Relaxed structures from a DFT study of interstitial H at the coherent twin boundary on (111) in Ge (Fd-3m)

They can include metastable forms, forms that only their symmetry keeps from distorting, and reference structures, such as a clean host or a free molecule. Many lattices were held, and may come from another functional. Learned potentials proposed many of the starting structures, and made any amorphous part.

A periodic cell with the fault and a point defect at one site (240 Ge and 1 H atoms, charge +1), relaxed in r2SCAN:
241
Lattice="12.0491 -6.9566 0 0 13.9131 0 0 0 32.8123" pbc="T T T"
Ge 10.021 -3.467 2.416
Ge 4.023 -0.004 2.426
Ge 8.034 0.001 2.438
Ge 12.047 0 2.438
Ge 2.008 3.486 2.426
Ge 6.046 3.49 2.415
Ge 10.042 3.476 2.438
Ge 4.018 6.956 2.438
Ge 8.031 6.958 2.437
Ge 12.042 6.952 2.427
Ge 2.009 10.413 2.418
Ge 6.024 10.432 2.438
Ge 12.032 -4.628 3.207
Ge 4.036 2.33 3.203
Ge 2.009 12.735 3.21
Ge 8.032 -4.638 3.258
Ge 6.029 -1.161 3.253
Ge 10.041 -1.158 3.258
Ge 8.035 2.318 3.258
Ge 2.009 5.801 3.253
Ge 6.026 5.799 3.258
Ge 10.038 5.795 3.253
Ge 0 9.275 3.258
Ge 4.018 9.274 3.258
Ge 11.98 -4.598 5.662
Ge 6.032 -1.163 5.708
Ge 10.037 -1.158 5.716
Ge 8.036 2.32 5.716
Ge 4.085 2.359 5.656
Ge 2.008 5.805 5.708
Ge 6.028 5.798 5.716
Ge 10.034 5.793 5.708
Ge -0.001 9.27 5.716
Ge 4.016 9.27 5.716
Ge 8.028 9.276 5.716
Ge 2.008 12.673 5.665
Ge 2.01 1.16 6.118
Ge 4.034 -2.324 6.545
Ge 8.036 -2.321 6.546
Ge 6.036 1.149 6.544
Ge 10.041 1.159 6.545
Ge 8.031 4.636 6.546
Ge 12.033 4.632 6.545
Ge 0.005 4.654 6.544
Ge 4.013 4.652 6.544
Ge 2.009 8.119 6.546
Ge 6.025 8.115 6.545
Ge 10.029 8.105 6.544
H 2.043 1.202 7.785
Ge 4.034 -2.324 9.025
Ge 8.036 -2.32 9.023
Ge 6.036 1.149 9.026
Ge 10.041 1.159 9.024
Ge 8.031 4.636 9.024
Ge 12.033 4.632 9.025
Ge 0.005 4.654 9.025
Ge 4.013 4.653 9.025
Ge 2.009 8.119 9.024
Ge 6.025 8.116 9.024
Ge 10.029 8.105 9.025
Ge 2.009 1.16 9.453
Ge 8.028 -4.636 9.854
Ge 11.979 -4.598 9.908
Ge 6.032 -1.163 9.861
Ge 10.037 -1.157 9.854
Ge 8.036 2.32 9.854
Ge 4.086 2.359 9.913
Ge 2.009 5.805 9.861
Ge 6.028 5.799 9.854
Ge 10.033 5.793 9.861
Ge -0.001 9.27 9.854
Ge 4.017 9.27 9.854
Ge 2.008 12.673 9.905
Ge 8.033 -4.637 12.311
Ge 6.029 -1.161 12.317
Ge 10.042 -1.157 12.311
Ge 8.036 2.319 12.312
Ge 2.01 5.802 12.317
Ge 6.026 5.8 12.311
Ge 10.038 5.796 12.317
Ge 0 9.275 12.311
Ge 4.019 9.275 12.312
Ge 12.033 -4.627 12.363
Ge 4.037 2.33 12.366
Ge 2.009 12.735 12.361
Ge 4.024 -0.004 13.143
Ge 8.035 0.002 13.132
Ge 12.048 0.001 13.131
Ge 2.009 3.486 13.143
Ge 10.042 3.476 13.131
Ge 4.019 6.957 13.132
Ge 8.032 6.959 13.131
Ge 12.042 6.952 13.143
Ge 6.024 10.433 13.131
Ge 10.022 -3.466 13.153
Ge 6.046 3.491 13.155
Ge 2.009 10.413 13.152
Ge 6.025 -3.479 15.59
Ge 10.036 -3.474 15.606
Ge -0.001 -0.001 15.599
Ge 4.02 -0.001 15.6
Ge 8.035 0.001 15.59
Ge 2.009 3.481 15.6
Ge 6.033 3.483 15.607
Ge 10.042 3.478 15.59
Ge 0 6.957 15.59
Ge 4.018 6.957 15.59
Ge 8.033 6.958 15.59
Ge 2.01 10.428 15.605
Ge 10.038 -5.796 16.41
Ge 8.027 -2.315 16.413
Ge 12.048 -2.317 16.411
Ge 2.009 1.159 16.409
Ge 6.028 1.16 16.411
Ge 10.041 1.16 16.407
Ge 4.019 4.64 16.411
Ge 8.04 4.642 16.414
Ge 2.009 8.109 16.413
Ge 6.025 8.116 16.407
Ge 0 11.591 16.411
Ge 4.018 11.591 16.411
Ge 10.041 -5.797 18.867
Ge 4.018 -2.32 18.867
Ge 8.031 -2.318 18.869
Ge 2.009 1.159 18.866
Ge 6.026 1.159 18.867
Ge 10.042 1.159 18.864
Ge 0 4.638 18.867
Ge 4.018 4.638 18.867
Ge 8.037 4.639 18.87
Ge 2.009 8.113 18.869
Ge 6.025 8.116 18.864
Ge 0 11.593 18.867
Ge 8.032 -4.638 19.68
Ge 2.009 -1.161 19.679
Ge 6.023 -1.159 19.683
Ge 10.04 -1.159 19.68
Ge 0 2.319 19.679
Ge 4.017 2.318 19.679
Ge 8.034 2.319 19.68
Ge 2.008 5.795 19.683
Ge 6.026 5.797 19.68
Ge 10.043 5.798 19.683
Ge 0 9.274 19.68
Ge 4.016 9.274 19.68
Ge 8.034 -4.638 22.134
Ge 2.01 -1.16 22.133
Ge 6.025 -1.159 22.136
Ge 10.042 -1.159 22.133
Ge 0.001 2.319 22.133
Ge 4.018 2.319 22.133
Ge 8.035 2.319 22.134
Ge 2.01 5.796 22.136
Ge 6.026 5.797 22.134
Ge 10.043 5.797 22.136
Ge 0.002 9.275 22.134
Ge 4.018 9.275 22.134
Ge 6.025 -3.479 22.951
Ge 10.041 -3.479 22.952
Ge 0.002 0 22.952
Ge 4.016 0 22.952
Ge 8.033 0 22.952
Ge 2.009 3.477 22.952
Ge 6.025 3.478 22.951
Ge 10.042 3.478 22.952
Ge 0 6.956 22.951
Ge 4.017 6.956 22.952
Ge 8.033 6.956 22.952
Ge 2.009 10.434 22.952
Ge 6.024 -3.479 25.428
Ge 10.041 -3.479 25.429
Ge 0.001 -0.001 25.428
Ge 4.016 -0.001 25.429
Ge 8.033 -0.001 25.429
Ge 2.008 3.477 25.429
Ge 6.025 3.477 25.428
Ge 10.041 3.477 25.429
Ge 0 6.955 25.428
Ge 4.017 6.955 25.429
Ge 8.033 6.956 25.429
Ge 2.008 10.434 25.429
Ge 8.033 -4.638 26.247
Ge 2.009 -1.16 26.248
Ge 6.025 -1.159 26.245
Ge 10.042 -1.16 26.247
Ge 0.001 2.319 26.248
Ge 4.018 2.319 26.248
Ge 8.034 2.319 26.247
Ge 2.009 5.796 26.245
Ge 6.026 5.797 26.247
Ge 10.043 5.797 26.245
Ge 0.001 9.274 26.247
Ge 4.018 9.275 26.247
Ge 6.023 -1.16 28.698
Ge 10.04 -1.16 28.701
Ge -0.001 2.318 28.702
Ge 4.017 2.318 28.702
Ge 8.034 2.318 28.701
Ge 2.008 5.794 28.698
Ge 6.025 5.797 28.701
Ge 10.042 5.797 28.698
Ge 0 9.273 28.701
Ge 4.016 9.273 28.701
Ge 8.031 9.275 28.701
Ge 2.008 12.752 28.702
Ge 10.04 -5.798 29.514
Ge 4.017 -2.321 29.514
Ge 8.031 -2.318 29.512
Ge 2.009 1.159 29.515
Ge 6.026 1.159 29.514
Ge 10.042 1.159 29.517
Ge 0 4.638 29.514
Ge 4.017 4.638 29.514
Ge 8.036 4.639 29.512
Ge 2.009 8.112 29.513
Ge 6.025 8.115 29.517
Ge 0 11.593 29.514
Ge 8.026 -2.316 31.968
Ge 12.047 -2.318 31.971
Ge 2.008 1.158 31.972
Ge 6.027 1.159 31.971
Ge 10.041 1.158 31.974
Ge 4.018 4.639 31.971
Ge 8.039 4.64 31.967
Ge 12.048 4.634 31.971
Ge 2.008 8.108 31.968
Ge 6.024 8.115 31.974
Ge 10.038 8.115 31.971
Ge 4.017 11.59 31.971
Ge 10.035 -3.475 32.776
Ge 4.018 -0.002 32.782
Ge 8.034 0 32.791
Ge 2.008 3.48 32.782
Ge 6.032 3.482 32.774
Ge 10.042 3.477 32.791
Ge 0 6.956 32.792
Ge 4.017 6.956 32.791
Ge 8.032 6.957 32.791
Ge 12.048 6.955 32.782
Ge 2.009 10.427 32.777
Ge 6.025 10.433 32.792

A periodic cell with the fault and a point defect at one site (240 Ge and 1 H atoms, charge +1), relaxed in r2SCAN:
241
Lattice="12.0491 -6.9566 0 0 13.9131 0 0 0 32.8123" pbc="T T T"
Ge 6.026 -3.473 2.438
Ge 10.034 -3.466 2.427
Ge 0 0.007 2.441
Ge 4.02 0.007 2.441
Ge 8.033 0.007 2.438
Ge 2.01 3.488 2.432
Ge 6.035 3.491 2.427
Ge 10.043 3.483 2.438
Ge 0.001 6.963 2.437
Ge 4.018 6.962 2.437
Ge 8.036 6.964 2.438
Ge 2.01 10.445 2.448
Ge 12.043 -4.622 3.233
Ge 4.028 2.334 3.233
Ge 8.035 -4.631 3.254
Ge 6.027 -1.155 3.256
Ge 10.041 -1.151 3.253
Ge 2.011 -1.145 3.268
Ge 8.035 2.326 3.254
Ge 2.011 5.805 3.254
Ge 6.029 5.806 3.253
Ge 10.043 5.802 3.255
Ge 0.002 9.281 3.255
Ge 4.019 9.281 3.255
Ge 8.033 -4.63 5.709
Ge 12.025 -4.609 5.682
Ge 2.01 -1.155 5.735
Ge 6.03 -1.157 5.712
Ge 10.037 -1.148 5.707
Ge 4.043 2.347 5.682
Ge 8.034 2.327 5.709
Ge 2.01 5.803 5.709
Ge 6.031 5.809 5.707
Ge 10.038 5.8 5.712
Ge 0.003 9.273 5.71
Ge 4.016 9.273 5.71
Ge 2.01 1.208 6.447
Ge 10.042 -5.793 6.526
Ge 4.023 -2.321 6.531
Ge 8.038 -2.314 6.537
Ge 12.045 -2.301 6.531
Ge 6.028 1.164 6.526
Ge 10.04 1.167 6.536
Ge 8.032 4.643 6.537
Ge 12.047 4.636 6.531
Ge 4.025 4.656 6.531
Ge 2.01 8.118 6.537
Ge 6.03 8.123 6.536
Ge 2.011 1.56 8.882
Ge 8.032 -2.323 9.015
Ge 12.033 -2.273 9.011
Ge 10.02 1.146 9.013
Ge 6.034 1.155 9.003
Ge 8.038 4.633 9.015
Ge 11.98 4.567 9.006
Ge 4.038 4.684 9.011
Ge 2.01 8.108 9.015
Ge 6.05 8.102 9.013
Ge 10.036 8.112 9.003
Ge 4.09 11.522 9.006
H 2.024 -0.006 9.422
Ge 8.037 -4.638 9.85
Ge 11.983 -4.575 9.867
Ge 6.036 -1.155 9.861
Ge 10.02 -1.154 9.854
Ge 8.032 2.318 9.85
Ge 12.032 2.264 9.858
Ge 4.086 2.383 9.867
Ge 2.01 5.798 9.851
Ge 6.05 5.803 9.855
Ge 10.032 5.802 9.861
Ge 4.037 9.219 9.859
Ge 2.01 12.336 9.988
Ge 6.036 -1.172 12.313
Ge 10.042 -1.169 12.309
Ge 0.007 2.319 12.321
Ge 4.013 2.319 12.321
Ge 8.033 2.308 12.306
Ge 12.043 2.302 12.314
Ge 2.01 5.797 12.307
Ge 6.028 5.787 12.309
Ge 10.033 5.785 12.313
Ge 4.027 9.258 12.315
Ge 8.037 9.265 12.305
Ge 2.01 12.719 12.398
Ge 10.038 -3.487 13.132
Ge 4.035 -0.006 13.128
Ge 8.038 -0.007 13.132
Ge 12.048 -0.014 13.133
Ge 2.009 3.482 13.134
Ge 6.031 3.469 13.132
Ge 10.038 3.467 13.13
Ge 4.021 6.942 13.133
Ge 8.03 6.95 13.132
Ge 12.033 6.951 13.128
Ge 6.03 10.423 13.13
Ge 2.009 10.384 13.162
Ge 10.042 -3.485 15.59
Ge 4.018 -0.005 15.589
Ge 8.035 -0.007 15.589
Ge 2.009 3.474 15.591
Ge 6.026 3.471 15.59
Ge 10.04 3.471 15.588
Ge 0 6.947 15.591
Ge 4.019 6.947 15.591
Ge 8.034 6.95 15.589
Ge 2.01 10.414 15.615
Ge 6.028 10.427 15.588
Ge 0.001 13.908 15.589
Ge 8.033 -2.325 16.406
Ge 2.009 1.154 16.404
Ge 6.027 1.152 16.406
Ge 10.041 1.152 16.406
Ge -0.001 4.63 16.408
Ge 4.018 4.63 16.408
Ge 8.033 4.631 16.406
Ge 12.047 4.63 16.405
Ge 2.009 8.095 16.418
Ge 6.025 8.109 16.406
Ge 10.04 8.109 16.406
Ge 4.02 11.587 16.405
Ge 8.033 -2.324 18.863
Ge 2.009 1.154 18.863
Ge 6.025 1.154 18.864
Ge 10.041 1.154 18.864
Ge 0 4.632 18.865
Ge 4.017 4.632 18.865
Ge 8.033 4.632 18.863
Ge 2.009 8.106 18.872
Ge 6.025 8.111 18.864
Ge 10.042 8.11 18.864
Ge -0.001 11.59 18.863
Ge 4.018 11.59 18.863
Ge 6.025 -1.165 19.679
Ge 10.04 -1.165 19.679
Ge 0 2.313 19.679
Ge 4.016 2.313 19.679
Ge 8.032 2.314 19.678
Ge 2.008 5.788 19.683
Ge 6.024 5.792 19.679
Ge 10.04 5.791 19.679
Ge -0.001 9.27 19.679
Ge 4.016 9.27 19.678
Ge 8.033 9.27 19.678
Ge 2.008 12.748 19.677
Ge 6.025 -1.162 22.134
Ge 10.041 -1.162 22.133
Ge 0.001 2.316 22.134
Ge 4.016 2.316 22.134
Ge 8.033 2.316 22.133
Ge 2.009 5.793 22.136
Ge 6.025 5.795 22.133
Ge 10.041 5.794 22.133
Ge 0 9.273 22.133
Ge 4.017 9.273 22.133
Ge 8.034 9.273 22.133
Ge 2.009 12.751 22.132
Ge 10.041 -3.481 22.952
Ge 4.016 -0.003 22.952
Ge 8.032 -0.003 22.952
Ge 2.008 3.474 22.954
Ge 6.024 3.475 22.952
Ge 10.04 3.475 22.953
Ge -0.001 6.954 22.952
Ge 4.016 6.954 22.952
Ge 8.032 6.954 22.952
Ge 2.008 10.432 22.952
Ge 6.025 10.432 22.952
Ge 0 13.91 22.951
Ge 6.024 -3.479 25.43
Ge 10.041 -3.478 25.43
Ge 0 0 25.429
Ge 4.015 0 25.43
Ge 8.032 0 25.43
Ge 2.008 3.478 25.432
Ge 6.024 3.478 25.43
Ge 10.04 3.478 25.431
Ge -0.001 6.957 25.429
Ge 4.016 6.957 25.43
Ge 8.033 6.957 25.43
Ge 2.008 10.435 25.43
Ge 8.034 -4.637 26.249
Ge 2.009 -1.159 26.249
Ge 6.024 -1.158 26.248
Ge 10.041 -1.158 26.249
Ge 0 2.319 26.249
Ge 4.017 2.319 26.249
Ge 8.033 2.319 26.249
Ge 2.009 5.799 26.249
Ge 6.025 5.798 26.249
Ge 10.042 5.798 26.248
Ge 0 9.276 26.249
Ge 4.017 9.276 26.249
Ge 8.033 -4.636 28.704
Ge 2.008 -1.157 28.704
Ge 6.023 -1.157 28.703
Ge 10.04 -1.157 28.703
Ge 0 2.321 28.704
Ge 4.016 2.321 28.704
Ge 8.032 2.321 28.704
Ge 2.008 5.801 28.704
Ge 6.025 5.8 28.703
Ge 10.042 5.8 28.703
Ge 0 9.278 28.705
Ge 4.016 9.278 28.704
Ge 10.042 -5.794 29.519
Ge 4.016 -2.316 29.519
Ge 8.032 -2.315 29.516
Ge 2.009 1.162 29.519
Ge 6.024 1.162 29.519
Ge 10.041 1.162 29.519
Ge 0.001 4.641 29.517
Ge 4.017 4.642 29.517
Ge 8.035 4.642 29.516
Ge 2.009 8.121 29.521
Ge 6.026 8.119 29.519
Ge 0.001 11.597 29.519
Ge 10.043 -5.792 31.977
Ge 4.017 -2.314 31.977
Ge 8.03 -2.312 31.972
Ge 2.009 1.164 31.977
Ge 6.024 1.164 31.977
Ge 10.041 1.164 31.977
Ge 0 4.644 31.974
Ge 4.018 4.644 31.974
Ge 8.037 4.644 31.973
Ge 2.009 8.124 31.98
Ge 6.026 8.121 31.977
Ge 0.001 11.599 31.977
Ge 6.026 -3.473 32.792
Ge 10.039 -3.47 32.785
Ge 0.003 0.005 32.794
Ge 4.017 0.005 32.794
Ge 8.033 0.005 32.792
Ge 2.01 3.485 32.788
Ge 6.029 3.487 32.785
Ge 10.043 3.483 32.793
Ge 0.002 6.963 32.792
Ge 4.018 6.963 32.792
Ge 8.036 6.962 32.792
Ge 2.01 10.444 32.799

A periodic cell with the fault and a point defect at one site (240 Ge and 1 H atoms, charge +1), relaxed in r2SCAN:
241
Lattice="12.0491 -6.9566 0 0 13.9131 0 0 0 32.8123" pbc="T T T"
Ge 6.019 3.471 -0.003
Ge 0 13.909 -0.002
Ge 6.022 -3.475 2.445
Ge 10.037 -3.479 2.445
Ge 4.025 0.018 2.445
Ge 2.031 3.473 2.445
Ge 0.004 6.948 2.445
Ge 2.008 10.427 2.445
Ge 0.002 -0.002 2.456
Ge 8.031 -0.003 2.452
Ge 6.016 3.471 2.457
Ge 10.041 3.474 2.451
Ge 4.016 6.952 2.452
Ge 8.032 6.954 2.451
Ge 2.023 -1.163 3.247
Ge 0.007 2.329 3.247
Ge 6.02 -1.159 3.273
Ge 10.04 -1.162 3.267
Ge 4.013 2.314 3.327
Ge 8.027 2.317 3.271
Ge 12.046 2.306 3.264
Ge 2.009 5.789 3.273
Ge 6.022 5.788 3.271
Ge 10.038 5.792 3.272
Ge 4.016 9.272 3.267
Ge 8.023 9.274 3.264
Ge 11.99 -4.578 5.688
Ge 10.036 -1.167 5.723
Ge 6.045 -1.138 5.731
Ge 8.017 2.324 5.724
Ge 12.024 2.283 5.716
Ge 2.039 5.799 5.731
Ge 6.024 5.777 5.725
Ge 10.064 5.807 5.725
Ge 4.01 9.271 5.723
Ge 7.992 9.267 5.717
Ge 2.033 12.669 5.689
Ge 3.854 2.222 5.788
Ge 10.004 -5.774 6.523
Ge 4.049 -2.33 6.548
Ge 8.03 -2.33 6.545
Ge 10.011 1.141 6.545
Ge 5.969 1.188 6.533
Ge 4.016 4.571 6.533
Ge 8.041 4.639 6.543
Ge 0.009 4.667 6.548
Ge 1.999 8.115 6.545
Ge 5.996 8.095 6.545
Ge 0.005 11.545 6.523
Ge 1.531 0.882 6.783
H 0.232 0.134 7.482
Ge 10.078 -5.794 8.997
Ge 4.028 -2.314 9.026
Ge 8.046 -2.312 9.021
Ge 6.057 1.162 9.008
Ge 10.067 1.168 9.019
Ge 0.014 4.64 9.026
Ge 8.046 4.642 9.019
Ge 4.037 4.659 9.008
Ge 2.024 8.118 9.021
Ge 6.048 8.129 9.02
Ge 0.024 11.618 8.997
Ge 2.076 1.196 9.133
Ge 8.07 -4.63 9.837
Ge 6.041 -1.15 9.845
Ge 10.059 -1.148 9.844
Ge 8.061 2.323 9.84
Ge 2.027 5.802 9.844
Ge 6.045 5.814 9.839
Ge 10.061 5.805 9.828
Ge 0.029 9.298 9.837
Ge 4.038 9.28 9.844
Ge 2.031 -1.147 9.868
Ge 0.025 2.327 9.869
Ge 4.092 2.359 9.868
Ge 8.045 -4.633 12.293
Ge 2.023 -1.168 12.315
Ge 6.038 -1.155 12.299
Ge 10.052 -1.155 12.299
Ge 0.003 2.331 12.316
Ge 4.042 2.33 12.317
Ge 8.047 2.325 12.296
Ge 2.022 5.801 12.299
Ge 6.04 5.802 12.296
Ge 10.058 5.803 12.286
Ge 0.014 9.278 12.293
Ge 4.029 9.278 12.299
Ge 6.039 -3.473 13.116
Ge 10.047 -3.469 13.129
Ge 0.015 0.005 13.118
Ge 4.032 0.005 13.121
Ge 8.047 0.007 13.117
Ge 2.024 3.484 13.121
Ge 6.048 3.488 13.131
Ge 10.058 3.485 13.112
Ge 0.015 6.961 13.116
Ge 4.033 6.96 13.118
Ge 8.051 6.962 13.112
Ge 2.022 10.43 13.129
Ge 6.034 -3.477 15.574
Ge 10.046 -3.474 15.583
Ge 0.008 0.001 15.574
Ge 4.027 0.002 15.577
Ge 8.041 0.003 15.575
Ge 2.019 3.481 15.577
Ge 6.04 3.484 15.584
Ge 10.051 3.481 15.571
Ge 0.009 6.959 15.574
Ge 4.026 6.958 15.575
Ge 8.044 6.959 15.571
Ge 2.018 10.432 15.583
Ge 10.051 -5.794 16.396
Ge 4.028 -2.316 16.396
Ge 8.04 -2.314 16.399
Ge 2.018 1.162 16.395
Ge 6.036 1.164 16.397
Ge 10.052 1.163 16.393
Ge 0.011 4.641 16.396
Ge 4.029 4.641 16.397
Ge 8.049 4.644 16.399
Ge 2.02 8.115 16.4
Ge 6.037 8.118 16.393
Ge 0.011 11.596 16.396
Ge 10.045 -5.798 18.852
Ge 4.022 -2.32 18.852
Ge 8.035 -2.318 18.854
Ge 2.013 1.158 18.851
Ge 6.03 1.159 18.853
Ge 10.046 1.159 18.85
Ge 0.005 4.638 18.852
Ge 4.022 4.637 18.853
Ge 8.04 4.639 18.854
Ge 2.013 8.113 18.854
Ge 6.03 8.115 18.85
Ge 0.005 11.593 18.852
Ge 8.04 -4.637 19.673
Ge 2.016 -1.159 19.673
Ge 6.031 -1.158 19.676
Ge 10.048 -1.158 19.673
Ge 0.007 2.32 19.672
Ge 4.024 2.32 19.673
Ge 8.041 2.32 19.673
Ge 2.016 5.797 19.675
Ge 6.033 5.799 19.673
Ge 10.05 5.799 19.675
Ge 0.008 9.276 19.673
Ge 4.024 9.276 19.673
Ge 12.048 -4.641 22.125
Ge 6.023 -1.163 22.128
Ge 10.04 -1.163 22.125
Ge 4.015 2.315 22.126
Ge 8.032 2.315 22.126
Ge 2.007 5.793 22.127
Ge 6.024 5.794 22.126
Ge 10.041 5.794 22.127
Ge -0.001 9.272 22.126
Ge 4.016 9.271 22.126
Ge 8.032 9.272 22.126
Ge 2.007 12.75 22.125
Ge 6.028 -3.48 22.954
Ge 10.044 -3.479 22.953
Ge 0.004 -0.001 22.954
Ge 4.019 -0.001 22.954
Ge 8.036 -0.001 22.954
Ge 2.011 3.476 22.954
Ge 6.028 3.477 22.953
Ge 10.044 3.477 22.954
Ge 0.003 6.955 22.954
Ge 4.019 6.955 22.954
Ge 8.036 6.955 22.954
Ge 2.011 10.433 22.953
Ge 10.041 -3.481 25.428
Ge 4.016 -0.003 25.428
Ge 8.032 -0.003 25.428
Ge 2.008 3.475 25.428
Ge 6.024 3.475 25.427
Ge 10.041 3.476 25.428
Ge -0.001 6.954 25.428
Ge 4.016 6.954 25.428
Ge 8.033 6.954 25.428
Ge 2.008 10.432 25.428
Ge 6.024 10.431 25.428
Ge 0 13.91 25.428
Ge 12.045 -4.643 26.255
Ge 6.02 -1.165 26.255
Ge 10.037 -1.164 26.255
Ge 4.012 2.314 26.256
Ge 8.029 2.314 26.255
Ge 12.046 2.314 26.256
Ge 2.004 5.792 26.255
Ge 6.021 5.792 26.255
Ge 10.037 5.792 26.256
Ge 4.012 9.27 26.255
Ge 8.029 9.271 26.256
Ge 2.004 12.749 26.256
Ge 12.047 -4.642 28.708
Ge 6.022 -1.163 28.707
Ge 10.039 -1.163 28.708
Ge 4.015 2.315 28.709
Ge 8.032 2.315 28.707
Ge 2.006 5.792 28.707
Ge 6.024 5.794 28.707
Ge 10.039 5.793 28.709
Ge -0.001 9.272 28.71
Ge 4.015 9.271 28.708
Ge 8.031 9.272 28.709
Ge 2.006 12.75 28.708
Ge 8.028 -2.322 29.528
Ge 12.045 -2.325 29.528
Ge 2.004 1.154 29.53
Ge 6.022 1.155 29.527
Ge 10.038 1.155 29.529
Ge 4.014 4.634 29.527
Ge 8.028 4.632 29.53
Ge 12.045 4.633 29.531
Ge 2.005 8.109 29.528
Ge 6.021 8.111 29.529
Ge 10.037 8.11 29.531
Ge 4.011 11.589 29.528
Ge 8.028 -2.32 31.983
Ge 12.047 -2.327 31.984
Ge 2.009 1.157 31.986
Ge 6.025 1.157 31.982
Ge 10.041 1.154 31.986
Ge 4.017 4.634 31.982
Ge 8.029 4.633 31.988
Ge 12.047 4.635 31.988
Ge 2.008 8.107 31.984
Ge 6.023 8.113 31.986
Ge 10.04 8.111 31.988
Ge 4.011 11.592 31.984
Ge 10.033 -3.482 32.802
Ge 4.017 -0.003 32.803
Ge 8.031 -0.003 32.807
Ge 2.009 3.475 32.803
Ge 10.037 3.473 32.806
Ge -0.001 6.947 32.802
Ge 4.016 6.951 32.807
Ge 8.029 6.951 32.806
Ge 2.004 10.425 32.802
Ge 6.019 10.433 32.802
